Relaxed crystal structures

Tl6PbI10 (P-31c), relaxed in r2SCAN+rVV10:
{"group": "P-31c", "cell": {"a": 10.532, "c": 13.351}, "sites": [["Tl", "12i", 0.6343, 0.0208, 0.1243], ["Pb", "2b", 0, 0, 0], ["I", "12i", 0.2585, -0.0026, 0.1258], ["I", "2c", "1/3", "2/3", 0.25], ["I", "4f", "1/3", "2/3", 0.0262], ["I", "2d", "2/3", "1/3", 0.25]]}

Tl6SnI10 (P-31c), relaxed in r2SCAN+rVV10:
{"group": "P-31c", "cell": {"a": 10.502, "c": 13.331}, "sites": [["Tl", "12i", 0.0203, 0.3859, 0.1254], ["Sn", "2a", 0, 0, 0.25], ["I", "2c", "1/3", "2/3", 0.25], ["I", "2d", "2/3", "1/3", 0.25], ["I", "4f", "1/3", "2/3", 0.526], ["I", "12i", 0.003, 0.2581, 0.8744]]}

PbIn6I10 (P-31c), relaxed in r2SCAN+rVV10:
{"group": "P-31c", "cell": {"a": 10.501, "c": 13.304}, "sites": [["In", "12i", 0.0291, 0.3874, 0.1245], ["Pb", "2a", 0, 0, 0.25], ["I", "2c", "1/3", "2/3", 0.25], ["I", "2d", "2/3", "1/3", 0.25], ["I", "4f", "1/3", "2/3", 0.5269], ["I", "12i", 0.0004, 0.2598, 0.8756]]}

Tl6MgI10 (P-31c), relaxed in r2SCAN+rVV10:
{"group": "P-31c", "cell": {"a": 10.392, "c": 13.264}, "sites": [["Tl", "12i", 0.0189, 0.3834, 0.1248], ["Mg", "2a", 0, 0, 0.25], ["I", "2c", "1/3", "2/3", 0.25], ["I", "2d", "2/3", "1/3", 0.25], ["I", "4f", "1/3", "2/3", 0.5247], ["I", "12i", 0.0036, 0.2419, 0.8702]]}

Tl6GeI10 (P-31c), relaxed in r2SCAN+rVV10:
{"group": "P-31c", "cell": {"a": 10.417, "c": 13.268}, "sites": [["Tl", "12i", 0.0188, 0.3833, 0.1252], ["Ge", "2a", 0, 0, 0.25], ["I", "2c", "1/3", "2/3", 0.25], ["I", "2d", "2/3", "1/3", 0.25], ["I", "4f", "1/3", "2/3", 0.5249], ["I", "12i", 0.0037, 0.2472, 0.8716]]}

Rb6SnI10 (P-31c), relaxed in r2SCAN+rVV10:
{"group": "P-31c", "cell": {"a": 10.842, "c": 13.792}, "sites": [["Rb", "12i", 0.0177, 0.3872, 0.1231], ["Sn", "2a", 0, 0, 0.25], ["I", "2c", "1/3", "2/3", 0.25], ["I", "2d", "2/3", "1/3", 0.25], ["I", "4f", "1/3", "2/3", 0.5315], ["I", "12i", 0.0072, 0.2577, 0.8716]]}

Tl6SnI10 (P-31c), relaxed in r2SCAN:
{"group": "P-31c", "cell": {"a": 10.693, "c": 13.545}, "sites": [["Tl", "12i", 0.0246, 0.3837, 0.1253], ["Sn", "2a", 0, 0, 0.25], ["I", "2c", "1/3", "2/3", 0.25], ["I", "2d", "2/3", "1/3", 0.25], ["I", "4f", "1/3", "2/3", 0.5299], ["I", "12i", 0.0033, 0.2559, 0.8726]]}

Tl6SnI10 (P-31m), relaxed in r2SCAN+rVV10:
{"group": "P-31m", "cell": {"a": 10.517, "c": 13.251}, "sites": [["Tl", "6k", 0.6191, 0, 0.1206], ["Tl", "6k", 0.6308, 0, 0.6267], ["Sn", "1a", 0, 0, 0], ["Sn", "1b", 0, 0, 0.5], ["I", "6k", 0.2564, 0, 0.1248], ["I", "6k", 0.2559, 0, 0.6253], ["I", "2c", "1/3", "2/3", 0], ["I", "2d", "1/3", "2/3", 0.5], ["I", "4h", "1/3", "2/3", 0.2705]]}

Tl6SnI10 (R3), relaxed in r2SCAN+rVV10:
{"group": "R3", "cell": {"a": 10.477, "c": 20.777}, "sites": [["Sn", "3a", 0, 0, 0], ["Tl", "9b", 0.6309, 0.0192, 0.0823], ["Tl", "9b", 0.4014, 0.025, 0.9195], ["I", "9b", 0.2623, -0.0027, 0.0808], ["I", "9b", 0.7532, -0.002, 0.9151], ["I", "3a", 0, 0, 0.2118], ["I", "3a", 0, 0, 0.3489], ["I", "3a", 0, 0, 0.494], ["I", "3a", 0, 0, 0.6791]]}
